Relaxed surfaces of Ag4MgNi3O8 (R-3m)

Miller indices refer to the conventional cell with roughly a = 5.9 Å, c = 18.4 Å. A slab's termination, or an adsorbate's site, needn't be the most stable one. Unless it was free, the lattice is the bulk crystal's, which may come from another functional.

A (10-11) slab (8 Ag, 2 Mg, 6 Ni and 16 O atoms, net moment 0.7 μB), relaxed in RPBE with the first 16 atoms held:
32
Lattice="6.0374 0 0 2.9886 6.4569 0 0 0 23.1499" pbc="T T F"
O 1.572 2.741 9.686
O 4.406 2.758 9.676
Ag 1.496 0.707 10.304
Ag 4.515 0.707 10.304
Ni 2.991 3.935 10.304
Mg 6.009 3.935 10.304
O 4.409 5.129 10.922
O 7.613 5.112 10.932
O 3.047 3.409 12.218
O 5.998 3.51 12.346
Ag 2.993 1.413 12.813
Ag 6.011 1.413 12.813
Ni 4.487 4.642 12.813
Ni 7.506 4.642 12.813
O 2.976 5.773 13.28
O 5.927 5.874 13.408
O 6.009 2.14 7.206
O 2.993 2.176 7.178
Ag 3.004 0.071 7.639
Ag 6.019 0.076 7.732
Ni 4.498 3.211 7.762
Ni 7.519 3.209 7.767
O 6.007 4.409 8.133
O 2.983 4.427 8.269
O 4.539 4.184 14.757
O 7.418 4.195 14.766
Ag 1.477 2.115 15.347
Ag 4.474 2.114 15.333
Mg 2.96 5.504 15.294
Ni 5.976 5.454 15.311
O 1.607 0.089 15.917
O 4.37 0.098 15.896

A (10-11) slab (8 Ag, 2 Mg, 6 Ni and 16 O atoms, net moment 1.7 μB), relaxed in RPBE with the first 16 atoms held:
32
Lattice="6.0374 0 0 2.9886 6.4569 0 0 0 23.1499" pbc="T T F"
O 2.993 2.176 5.928
O 6.009 2.14 5.956
Ag 3.004 0.071 6.389
Ag 6.019 0.076 6.482
Ni 4.498 3.211 6.512
Ni 7.519 3.209 6.517
O 6.007 4.409 6.883
O 2.983 4.427 7.019
O 1.572 2.741 8.436
O 4.406 2.758 8.426
Ag 1.496 0.707 9.054
Ag 4.515 0.707 9.054
Ni 2.991 3.935 9.054
Mg 6.009 3.935 9.054
O 4.409 5.129 9.672
O 7.613 5.112 9.682
O 2.996 3.513 11.101
O 6.008 3.526 11.114
Ag 3.009 1.459 11.572
Ag 6.025 1.462 11.57
Ni 4.497 4.678 11.565
Ni 7.525 4.673 11.568
O 2.991 5.842 11.971
O 6.011 5.841 11.951
O 4.575 4.286 13.496
O 7.446 4.284 13.498
Ni 6.009 5.545 13.986
Mg 2.99 5.602 14.004
Ag 1.509 2.212 14.063
Ag 4.504 2.214 14.063
O 1.641 0.189 14.575
O 4.399 0.19 14.572

A (10-11) slab with O added as an adsorbate (8 Ag, 2 Mg, 6 Ni and 17 O atoms, net moment 0.1 μB), relaxed in RPBE with the first 16 atoms held:
33
Lattice="6.0374 0 0 2.9886 6.4569 0 0 0 23.1499" pbc="T T F"
O 1.607 0.089 5.983
O 4.37 0.098 6.004
Ag 1.477 2.115 6.553
Ag 4.474 2.114 6.566
Mg 2.96 5.504 6.606
Ni 5.976 5.454 6.589
O 4.539 4.184 7.143
O 7.418 4.195 7.134
O 5.927 5.874 8.492
O 2.976 5.773 8.62
Ag 2.993 1.413 9.087
Ag 6.011 1.413 9.087
Ni 4.487 4.642 9.087
Ni 7.506 4.642 9.087
O 5.998 3.51 9.554
O 3.047 3.409 9.682
O 4.411 5.11 10.974
O 7.617 5.105 10.972
Ag 1.521 0.69 11.555
Ag 4.527 0.691 11.592
Ni 2.998 3.911 11.552
Mg 6.009 3.934 11.633
O 1.582 2.723 12.099
O 4.409 2.729 12.167
O 2.956 4.449 13.41
O 6.024 4.357 13.745
Ni 1.569 3.225 14.08
Ag 3.13 6.438 14.065
Ag 3.098 0.056 14.203
Ni 4.421 3.283 14.159
O 3 2.213 14.654
O 6.57 1.915 14.931
O 5.356 2.387 15.429

A (10-11) slab (8 Ag, 2 Mg, 6 Ni and 16 O atoms, net moment 0.1 μB), relaxed in RPBE with the first 16 atoms held:
32
Lattice="6.0374 0 0 2.9886 6.4569 0 0 0 23.1499" pbc="T T F"
O 1.607 0.089 5.983
O 4.37 0.098 6.004
Ag 1.477 2.115 6.553
Ag 4.474 2.114 6.566
Mg 2.96 5.504 6.606
Ni 5.976 5.454 6.589
O 4.539 4.184 7.143
O 7.418 4.195 7.134
O 5.927 5.874 8.492
O 2.976 5.773 8.62
Ag 2.993 1.413 9.087
Ag 6.011 1.413 9.087
Ni 4.487 4.642 9.087
Ni 7.506 4.642 9.087
O 5.998 3.51 9.554
O 3.047 3.409 9.682
O 4.413 5.095 10.985
O 7.623 5.083 10.99
Ag 1.51 0.66 11.577
Ag 4.518 0.655 11.58
Ni 3.008 3.888 11.571
Mg 6.023 3.914 11.607
O 1.599 2.7 12.072
O 4.415 2.702 12.087
O 3 4.321 13.548
O 6.023 4.299 13.72
Ni 1.501 3.093 14.046
Ni 4.517 3.089 14.047
Ag 2.987 6.419 14.099
Ag 6.007 6.413 14.202
O 6.029 2.02 14.603
O 3.009 2.058 14.622

A (10-11) slab with O2H added as an adsorbate (8 Ag, 1 H, 2 Mg, 6 Ni and 18 O atoms, net moment 1.3 μB), relaxed in RPBE with the first 16 atoms held:
35
Lattice="6.0374 0 0 2.9886 6.4569 0 0 0 23.1499" pbc="T T F"
O 1.607 0.089 5.983
O 4.37 0.098 6.004
Ag 1.477 2.115 6.553
Ag 4.474 2.114 6.566
Mg 2.96 5.504 6.606
Ni 5.976 5.454 6.589
O 4.539 4.184 7.143
O 7.418 4.195 7.134
O 5.927 5.874 8.492
O 2.976 5.773 8.62
Ag 2.993 1.413 9.087
Ag 6.011 1.413 9.087
Ni 4.487 4.642 9.087
Ni 7.506 4.642 9.087
O 5.998 3.51 9.554
O 3.047 3.409 9.682
O 4.409 5.102 10.978
O 7.625 5.099 10.976
Ag 1.509 0.672 11.573
Ag 4.516 0.68 11.601
Ni 3.002 3.904 11.569
Mg 6.009 3.921 11.594
O 1.592 2.718 12.053
O 4.407 2.724 12.184
O 2.967 4.373 13.503
O 6.021 4.371 13.646
Ni 1.466 3.156 14.009
Ag 6.007 0.025 14.086
Ni 4.468 3.222 14.104
Ag 2.994 0.002 14.196
O 6.016 2.093 14.543
O 2.939 2.096 14.593
O 4.554 3.944 15.859
O 3.284 4.176 16.442
H 3.026 3.278 16.743

A (10-11) slab with O2H added as an adsorbate (8 Ag, 1 H, 2 Mg, 6 Ni and 18 O atoms, net moment 0.9 μB), relaxed in RPBE with the first 16 atoms held:
35
Lattice="6.0374 0 0 2.9886 6.4569 0 0 0 23.1499" pbc="T T F"
O 2.993 2.176 5.928
O 6.009 2.14 5.956
Ag 3.004 0.071 6.389
Ag 6.019 0.076 6.482
Ni 4.498 3.211 6.512
Ni 7.519 3.209 6.517
O 6.007 4.409 6.883
O 2.983 4.427 7.019
O 1.572 2.741 8.436
O 4.406 2.758 8.426
Ag 1.496 0.707 9.054
Ag 4.515 0.707 9.054
Ni 2.991 3.935 9.054
Mg 6.009 3.935 9.054
O 4.409 5.129 9.672
O 7.613 5.112 9.682
O 2.919 3.432 11.002
O 6.031 3.525 11.106
Ag 6.051 1.436 11.539
Ni 4.522 4.658 11.549
Ag 3.044 1.42 11.565
Ni 7.55 4.64 11.571
O 3.006 5.798 11.986
O 6.155 5.868 12.152
O 4.625 4.196 13.457
O 7.522 4.167 13.503
Ag 1.584 2.096 14.044
Mg 3.079 5.472 13.979
Ag 4.579 2.165 14.07
Ni 6.034 5.344 14.065
O 1.665 0.091 14.597
O 4.518 0.082 14.756
H 4.331 0.084 15.716
O 5.939 4.468 15.834
O 6.39 5.096 16.852
